Relaxed structures from a DFT study of the aqueous equilibrium [Ir(NH3)3(H2O)3]³⁺ + NH3 ⇌ [Ir(NH3)4(H2O)2]³⁺ + H2O

They can include metastable forms and fragments. Learned potentials proposed many of the starting structures.

A dissolved species (16 H, 1 Ir, 4 N and 2 O atoms, charge +3, singlet), relaxed in B3LYP-D4 in a continuum of water:
23
pbc="F F F"
Ir -0.014 0.015 -0.09
N -1.75 -1.164 -0.15
H -1.653 -1.928 -0.828
H -1.985 -1.6 0.748
H -2.577 -0.627 -0.434
N 1.721 1.194 -0.084
H 2.426 0.848 -0.745
H 2.184 1.241 0.831
H 1.518 2.162 -0.356
N -0.676 0.988 1.603
H -1.169 1.857 1.365
H -1.33 0.427 2.161
H 0.088 1.253 2.235
N 0.906 -1.425 1.064
H 0.277 -1.829 1.769
H 1.24 -2.21 0.493
H 1.722 -1.072 1.577
O 0.62 -1.012 -1.833
O -0.919 1.533 -1.263
H -1.892 1.538 -1.277
H 1.584 -1.122 -1.927
H 0.322 -0.597 -2.662
H -0.642 1.532 -2.197

A dissolved species (16 H, 1 Ir, 4 N and 2 O atoms, charge +3, singlet), relaxed in B3LYP-D4 in a continuum of water:
23
pbc="F F F"
Ir 0.044 -0.012 -0.122
N 0.653 1.977 0.176
H 1.67 2.064 0.276
H 0.244 2.405 1.015
H 0.388 2.577 -0.613
N -0.575 -1.989 -0.465
H -1.009 -2.086 -1.389
H 0.202 -2.659 -0.438
H -1.264 -2.325 0.217
N -1.898 0.5 0.345
H -2.443 0.725 -0.496
H -1.959 1.322 0.957
H -2.405 -0.252 0.826
N 0.426 -0.449 1.855
H 1.378 -0.813 1.977
H -0.208 -1.161 2.237
H 0.346 0.367 2.473
O -0.345 0.366 -2.172
O 2.032 -0.505 -0.684
H 0.449 0.269 -2.728
H 2.735 -0.113 -0.137
H -0.703 1.248 -2.379
H 2.243 -1.455 -0.732

A dissolved species (16 H, 1 Ir, 4 N and 2 O atoms, charge +3, singlet), relaxed in B3LYP-D4 in a continuum of water:
23
pbc="F F F"
Ir 0.058 -0.091 -0.077
N -1.095 -1.753 0.487
H -0.577 -2.421 1.067
H -1.934 -1.502 1.021
H -1.419 -2.273 -0.336
N 1.209 1.557 -0.689
H 0.819 2.458 -0.391
H 2.167 1.525 -0.322
H 1.293 1.602 -1.711
N -0.032 0.66 1.839
H 0.023 1.685 1.874
H 0.744 0.309 2.412
H -0.895 0.404 2.331
N -1.675 0.909 -0.573
H -1.995 0.67 -1.519
H -1.569 1.93 -0.554
H -2.455 0.693 0.059
O 0.136 -0.929 -2.024
O 1.852 -1.14 0.355
H 0.947 -1.447 -2.178
H 0.087 -0.292 -2.76
H 2.551 -0.614 0.785
H 1.76 -1.94 0.904

A dissolved species with 12 outer waters (40 H, 1 Ir, 4 N and 14 O atoms, charge +3, singlet), relaxed in B3LYP-D4 in a continuum of water:
59
pbc="F F F"
Ir 0.873 0.661 -0.477
N -0.751 -0.492 -1.137
H -0.485 -1.444 -1.422
H -1.479 -0.603 -0.427
H -1.212 -0.072 -1.947
N 2.525 1.803 0.127
H 3.265 1.786 -0.581
H 2.941 1.463 1.004
H 2.282 2.788 0.272
N -0.174 1.257 1.199
H -0.755 2.077 1.002
H -0.815 0.518 1.525
H 0.415 1.503 2.006
N 1.593 -0.996 0.537
H 0.851 -1.499 1.033
H 2.031 -1.672 -0.1
H 2.292 -0.738 1.244
O 1.935 0.121 -2.233
O 0.159 2.375 -1.492
H -0.815 2.51 -1.307
H 2.104 -0.865 -2.288
H 1.4 0.375 -3.021
H 0.206 2.205 -2.467
O -0.204 -0.861 4.276
H -0.551 -1.122 5.142
H 0.608 -1.415 4.132
O 0.165 1.303 -3.975
H 0.337 1.741 -4.822
H -0.809 1.147 -3.931
O -2.453 2.523 -1.068
H -2.843 1.877 -0.416
H -2.891 3.373 -0.911
O 1.139 1.514 3.879
H 0.596 0.746 4.179
H 1.196 2.119 4.634
O 3.236 0.233 2.736
H 2.582 0.793 3.225
H 4.108 0.461 3.092
O 2.155 -2.13 3.795
H 2.644 -1.364 3.415
H 2.117 -2.783 3.08
O -3.604 0.636 0.478
H -3.787 0.02 -0.271
H -3.055 0.125 1.107
O 2.32 -2.477 -2.055
H 2.903 -2.949 -2.669
H 1.432 -2.905 -2.129
O -0.261 -3.352 -2.043
H -0.663 -3.593 -2.892
H -0.45 -4.101 -1.456
O -1.912 -0.995 2.128
H -1.708 -1.812 1.649
H -1.341 -1.015 2.935
O -2.537 1.017 -3.383
H -3.119 1.337 -4.09
H -2.599 1.688 -2.661
O -4.036 -0.848 -1.845
H -3.517 -0.285 -2.461
H -3.583 -1.705 -1.851
